Relaxed point defects in Na4Pb2Si3O12 (R-3c)

Each is one defect in a periodic cell, named by the atoms that it adds and removes. Nearby atoms may have rearranged, and its site needn't be the most stable one. Unless it was free, the lattice is the bulk crystal's, which may come from another functional.

One O vacancy (Na16O47Pb8Si12), relaxed in r2SCAN:
83
Lattice="4.6509 8.0555 0 4.6509 -8.0555 0 0 10.7407 -14.6363" pbc="T T T"
Na 9.138 10.621 -14.552
Pb 4.636 8.045 -14.233
O 5.453 15.213 -14.17
O 6.133 12.019 -14.134
O 2.992 12.995 -13.918
Na 2.918 10.686 -13.339
Na 3.392 5.259 -12.996
O 1.093 9.422 -12.979
O 5.053 9.748 -12.963
O 5.467 4.205 -12.888
O 5.982 6.871 -12.885
Si 1.455 7.864 -12.85
Si 6.092 11.016 -12.832
Si 6.593 5.36 -12.718
O 3.076 7.592 -12.745
O 7.631 10.521 -12.678
Na 7.741 8.251 -12.269
O 0.695 7.293 -11.495
O 5.498 11.825 -11.539
Pb 4.766 2.768 -11.265
O 7.36 5.247 -11.269
Na 4.844 8.142 -11.018
O 3.516 4.619 -10.793
Pb 4.748 13.523 -10.524
O 7.018 8.784 -10.166
Na 6.412 10.9 -9.614
Si 3.365 5.264 -9.344
O 4.465 6.491 -9.241
Na 1.653 8.11 -9.158
O 3.736 9.299 -9.213
O 1.818 5.778 -9.138
Na 6.553 5.214 -8.984
O 8.395 6.696 -9.031
O 4.314 11.972 -8.965
Si 7.763 8.208 -8.884
O 4.392 1.101 -8.409
Si 3.649 10.66 -8.323
O 3.649 4.144 -8.163
O 6.84 3.031 -7.74
Pb 4.632 7.887 -7.65
O 6.732 8.099 -7.596
Na 4.716 -2.552 -7.316
O 4.772 10.142 -7.107
Pb 4.724 2.673 -7.028
O 2.645 8.124 -6.94
O 4.887 6.294 -6.314
O 2.76 2.517 -6.011
Si 1.159 2.452 -5.801
Na 2.873 5.027 -5.683
O 5.613 -1.387 -5.614
Si 6.436 0.013 -5.557
O 7.497 5.553 -5.583
Na 3.132 0.05 -5.461
O 5.359 1.257 -5.518
O 0.591 3.937 -5.54
O 5.304 3.977 -5.342
Si 5.893 5.525 -5.292
Na 7.481 2.94 -5.243
O 5.562 9.269 -4.785
O 7.342 0.226 -4.219
Pb 4.647 -2.618 -4.114
O 5.596 6.148 -3.815
Na 4.566 2.619 -3.574
O 2.019 5.242 -3.399
O 3.818 -0.845 -3.336
Pb 4.626 7.991 -3.314
O 8.331 3.783 -3.217
O 1.686 0.2 -1.964
Si 3.254 -0.27 -1.913
O 8.505 1.418 -1.912
O 6.302 2.998 -1.876
Si 7.937 2.953 -1.875
Si 2.73 5.358 -1.931
O 3.779 6.621 -1.811
Na 6.42 0.179 -1.741
O 4.195 1.048 -1.696
O 3.449 3.905 -1.7
Na 5.919 5.451 -1.616
Na 1.544 2.401 -1.231
O 6.248 -2.234 -0.85
O 3.29 -1.398 -0.731
O 4.045 -4.527 -0.543
Pb 4.754 2.682 -0.368
